Relaxed structures: P63/mmc Ti(0001) on Ibam SiS2(100)

13 cells of Ti(0001) on 2 of SiS2(100), with [2-750] along [01-1]; the film is strained by +4.6% and +3.8% in the plane and −2.9% along its normal. The learned potential PET-MAD placed the film on the substrate, for up to three pairs of terminations. DFT then relaxed up to 6 Å on each side of the interface, with the rest of the substrate held and the rest of the film rigid, and the same atoms of each slab alone.

The interface (S56Si28Ti65), relaxed in r2SCAN+rVV10:
149
Lattice="5.5245 9.4937 0 -5.5245 9.4937 0 0 0 43.2" pbc="T T F"
S 0.016 1.127 6.916
S -2.745 8.351 6.907
S 2.779 8.351 6.907
S 0.016 10.62 6.916
Si -4.126 9.482 8.074
Si -1.364 9.481 8.075
Si 1.398 9.482 8.074
Si 4.161 9.481 8.075
S 0.018 8.331 9.221
S -2.745 10.623 9.229
S 2.78 10.623 9.229
S 0.018 17.824 9.221
S 0.009 3.622 9.771
S -2.753 5.869 9.778
S 2.771 5.869 9.778
S 0.009 13.116 9.771
Si -1.373 4.742 10.947
Si 1.39 4.743 10.948
Si -1.373 14.235 10.947
Si 1.39 14.236 10.948
S 0.009 5.869 12.117
S -2.753 13.1 12.108
S 2.772 13.1 12.108
S 0.009 15.363 12.117
S 0 1.128 12.576
S -2.762 8.365 12.576
S 2.762 8.365 12.576
S 0 10.622 12.576
Si -4.143 9.494 13.744
Si -1.381 9.494 13.744
Si 1.381 9.494 13.744
Si 4.143 9.494 13.744
S 0 8.365 14.911
S -2.762 10.622 14.911
S 2.762 10.622 14.911
S 0 17.859 14.911
S 0 3.619 15.366
S -2.762 5.875 15.366
S 2.762 5.875 15.366
S 0 13.112 15.366
Si -1.381 4.747 16.533
Si 1.381 4.747 16.533
Si -1.381 14.24 16.533
Si 1.381 14.241 16.533
S 0 5.875 17.701
S -2.762 13.112 17.701
S 2.762 13.112 17.701
S 0 15.369 17.701
S 0 1.128 18.156
S -2.762 8.365 18.156
S 2.762 8.365 18.156
S 0 10.622 18.156
Si -4.143 9.494 19.323
Si -1.381 9.494 19.323
Si 1.381 9.494 19.323
Si 4.143 9.494 19.323
S 0 8.365 20.491
S -2.762 10.622 20.491
S 2.762 10.622 20.491
S 0 17.859 20.491
S 2.709 5.765 20.828
S -2.845 5.858 20.93
S -0.115 3.502 20.986
S 0.005 12.982 21.052
Si 1.306 4.7 22.032
Si -1.439 4.764 22.103
Si -1.433 14.194 22.054
Si 1.323 14.252 22.16
S -0.016 5.95 23.139
S -2.83 13.095 23.218
S -0.123 15.438 23.185
S 2.731 13.236 23.395
S -3.714 9.585 23.898
S 1.126 9.964 23.949
Si -0.359 9.911 25.509
Si -2.678 10.646 25.501
S 4.009 8.426 25.651
Si -4.835 9.427 25.703
S -0.294 1.999 25.84
S 1.781 5.649 25.893
S -0.874 7.825 25.891
Si 2.072 9.708 25.884
S 0.094 12.782 25.912
S 1.371 15.966 26.143
Ti 2.808 7.214 27.427
Ti 0.036 6.323 27.52
Ti -2.532 8.44 27.505
Ti -1.215 11.473 27.478
Ti 1.748 12.145 27.534
Ti -0.277 14.462 27.498
Ti -0.789 3.475 27.627
Ti 3.866 10.226 27.555
Ti -4.098 10.9 27.61
Ti 0.12 17.404 27.605
Ti 2.211 4.284 27.688
Ti -2.905 5.581 27.839
Ti 0.556 9.081 27.761
Ti 2.634 8.855 29.743
Ti -1.665 13.155 29.739
Ti -0.983 16.032 29.728
Ti -0.012 0.132 29.779
Ti 0.846 2.995 29.796
Ti -1.163 5.131 29.835
Ti 1.637 6.075 29.784
Ti -3.572 7.385 29.814
Ti -0.674 7.966 29.804
Ti -2.464 10.255 29.763
Ti 0.441 11.042 29.778
Ti 3.358 11.825 29.785
Ti 1.177 13.86 29.796
Ti -0.872 3.459 32.016
Ti 2.103 4.189 32.016
Ti -2.997 5.65 32.016
Ti -0.022 6.38 32.016
Ti 2.952 7.11 32.016
Ti -2.147 8.571 32.016
Ti 0.828 9.301 32.016
Ti 3.802 10.031 32.016
Ti -4.272 10.762 32.016
Ti -1.297 11.492 32.016
Ti 1.678 12.222 32.016
Ti -0.447 14.413 32.016
Ti 0.403 17.334 32.016
Ti 0.798 2.994 34.306
Ti -1.327 5.184 34.306
Ti 1.648 5.915 34.306
Ti -3.452 7.375 34.306
Ti -0.477 8.106 34.306
Ti 2.498 8.836 34.306
Ti 5.472 9.566 34.306
Ti -2.602 10.296 34.306
Ti 0.373 11.027 34.306
Ti 3.348 11.757 34.306
Ti -1.752 13.218 34.306
Ti 1.223 13.948 34.306
Ti -0.902 16.139 34.306
Ti -0.893 3.467 36.41
Ti 2.082 4.197 36.41
Ti -3.018 5.658 36.41
Ti -0.043 6.388 36.41
Ti 2.931 7.118 36.41
Ti -2.168 8.579 36.41
Ti 0.807 9.309 36.41
Ti 3.781 10.039 36.41
Ti -4.293 10.77 36.41
Ti -1.318 11.5 36.41
Ti 1.657 12.23 36.41
Ti -0.468 14.421 36.41
Ti 0.382 17.342 36.41

The strained slab of P63/mmc Ti(0001) alone (Ti65), relaxed in r2SCAN+rVV10:
65
Lattice="5.5245 9.4937 0 -5.5245 9.4937 0 0 0 22.4" pbc="T T F"
Ti -0.785 3.371 6.829
Ti 2.191 4.097 6.827
Ti -2.91 5.558 6.828
Ti 0.069 6.29 6.829
Ti 3.043 7.019 6.831
Ti -2.054 8.482 6.832
Ti 0.915 9.21 6.826
Ti 3.893 9.94 6.828
Ti -4.182 10.671 6.829
Ti -1.21 11.401 6.827
Ti 1.768 12.131 6.828
Ti -0.358 14.324 6.83
Ti 0.492 17.243 6.826
Ti 0.908 2.888 8.918
Ti -1.216 5.081 8.918
Ti 1.76 5.808 8.919
Ti -3.34 7.27 8.917
Ti -0.364 7.999 8.92
Ti 2.608 8.732 8.917
Ti -5.465 9.459 8.917
Ti -2.49 10.192 8.92
Ti 0.483 10.922 8.916
Ti 3.46 11.652 8.919
Ti -1.641 13.113 8.917
Ti 1.335 13.841 8.919
Ti -0.789 16.035 8.919
Ti -0.781 3.372 11.202
Ti 2.194 4.102 11.202
Ti -2.905 5.562 11.202
Ti 0.069 6.293 11.202
Ti 3.044 7.023 11.202
Ti -2.055 8.484 11.202
Ti 0.919 9.214 11.202
Ti 3.894 9.944 11.202
Ti -4.18 10.675 11.202
Ti -1.206 11.405 11.202
Ti 1.769 12.135 11.202
Ti -0.356 14.326 11.202
Ti 0.494 17.247 11.202
Ti 0.889 2.906 13.492
Ti -1.235 5.097 13.492
Ti 1.739 5.827 13.492
Ti -3.36 7.288 13.492
Ti -0.385 8.018 13.492
Ti 2.589 8.749 13.492
Ti -5.485 9.479 13.492
Ti -2.51 10.209 13.492
Ti 0.465 10.939 13.492
Ti 3.439 11.67 13.492
Ti -1.66 13.13 13.492
Ti 1.315 13.861 13.492
Ti -0.81 16.051 13.492
Ti -0.801 3.379 15.596
Ti 2.173 4.11 15.596
Ti -2.926 5.57 15.596
Ti 0.048 6.301 15.596
Ti 3.023 7.031 15.596
Ti -2.076 8.491 15.596
Ti 0.898 9.222 15.596
Ti 3.873 9.952 15.596
Ti -4.201 10.682 15.596
Ti -1.226 11.412 15.596
Ti 1.748 12.143 15.596
Ti -0.377 14.334 15.596
Ti 0.473 17.255 15.596
